Relaxed crystal structures

Bi3B5O12 (Pnma), relaxed in r2SCAN+rVV10:
{"group": "Pnma", "cell": {"a": 6.524, "b": 7.714, "c": 18.446}, "sites": [["Bi", "4c", 0.0374, 0.25, 0.1857], ["Bi", "8d", 0.0136, 0.5149, 0.5968], ["B", "4c", 0.2043, 0.25, 0.9888], ["B", "4c", 0.3315, 0.25, 0.4812], ["B", "4c", 0.4352, 0.25, 0.6109], ["B", "8d", 0.1285, 0.5954, 0.2313], ["O", "4c", 0.0291, 0.25, 0.0405], ["O", "4c", 0.1378, 0.25, 0.9141], ["O", "4c", 0.1849, 0.25, 0.4265], ["O", "4c", 0.276, 0.25, 0.5532], ["O", "4c", 0.3399, 0.25, 0.1476], ["O", "4c", 0.3789, 0.25, 0.7692], ["O", "8d", 0.1126, 0.5932, 0.1569], ["O", "8d", 0.1488, 0.057, 0.2666], ["O", "8d", 0.1739, 0.5914, 0.5011]]}

Tl2GeO3 (Cmc21), relaxed in r2SCAN+rVV10:
{"group": "Cmc2_1", "cell": {"a": 15.746, "b": 5.45, "c": 4.971}, "sites": [["Tl", "8b", 0.1617, 0.2326, 0], ["Ge", "4a", 0, 0.3117, 0.4709], ["O", "4a", 0, 0.3814, 0.1136], ["O", "8b", 0.0971, 0.1826, 0.542]]}

Dy2Te5O13 (P-1), relaxed in r2SCAN+rVV10:
{"group": "P-1", "cell": {"a": 6.933, "b": 8.575, "c": 10.477, "alpha": 88.89, "beta": 86.71, "gamma": 74.99}, "sites": [["Dy", "2i", 0.0034, 0.2652, 0.2636], ["Dy", "2i", 0.4474, 0.4721, 0.3205], ["Te", "2i", 0.1237, 0.3464, 0.6071], ["Te", "2i", 0.1556, 0.8056, 0.1354], ["Te", "2i", 0.2743, 0.3944, 0.9815], ["Te", "2i", 0.2916, 0.8811, 0.4708], ["Te", "2i", 0.4321, 0.9039, 0.8038], ["O", "2i", 0.0466, 0.3494, 0.063], ["O", "2i", 0.0595, 0.0175, 0.1915], ["O", "2i", 0.0609, 0.8195, 0.5319], ["O", "2i", 0.0624, 0.2686, 0.7805], ["O", "2i", 0.1217, 0.49, 0.3933], ["O", "2i", 0.2361, 0.4946, 0.6844], ["O", "2i", 0.3113, 0.7338, 0.7911], ["O", "2i", 0.3299, 0.7427, 0.2688], ["O", "2i", 0.3339, 0.2231, 0.2777], ["O", "2i", 0.3353, 0.514, 0.1149], ["O", "2i", 0.3412, 0.9835, 0.6252], ["O", "2i", 0.4606, 0.1928, 0.0175], ["O", "2i", 0.4649, 0.6733, 0.4963]]}

Bi2O2(TeO3) (Aem2), relaxed in r2SCAN+rVV10:
{"group": "Aem2", "cell": {"a": 11.542, "b": 16.442, "c": 5.497}, "sites": [["Bi", "4c", 0.1208, 0.25, 0], ["Bi", "4c", 0.3763, 0.25, 0.4822], ["Bi", "8d", 0.1088, 0.085, 0.4682], ["Te", "8d", 0.3685, 0.0797, 0.9602], ["O", "4a", 0, 0, 0.2671], ["O", "4c", 0.2095, 0.25, 0.3492], ["O", "8d", 0.0186, 0.1606, 0.1884], ["O", "8d", 0.2349, 0.0454, 0.1216], ["O", "8d", 0.2965, 0.1593, 0.7682], ["O", "8d", 0.4336, 0.1449, 0.2061]]}

Te4O9 (R-3), relaxed in r2SCAN+rVV10:
{"group": "R-3", "cell": {"a": 9.327, "c": 14.464}, "sites": [["Te", "6c", 0, 0, 0.1817], ["Te", "18f", 0.0214, 0.2847, 0.5808], ["O", "18f", 0.0187, 0.1735, 0.2593], ["O", "18f", 0.0303, 0.7713, 0.5461], ["O", "18f", 0.0328, 0.1795, 0.9004]]}
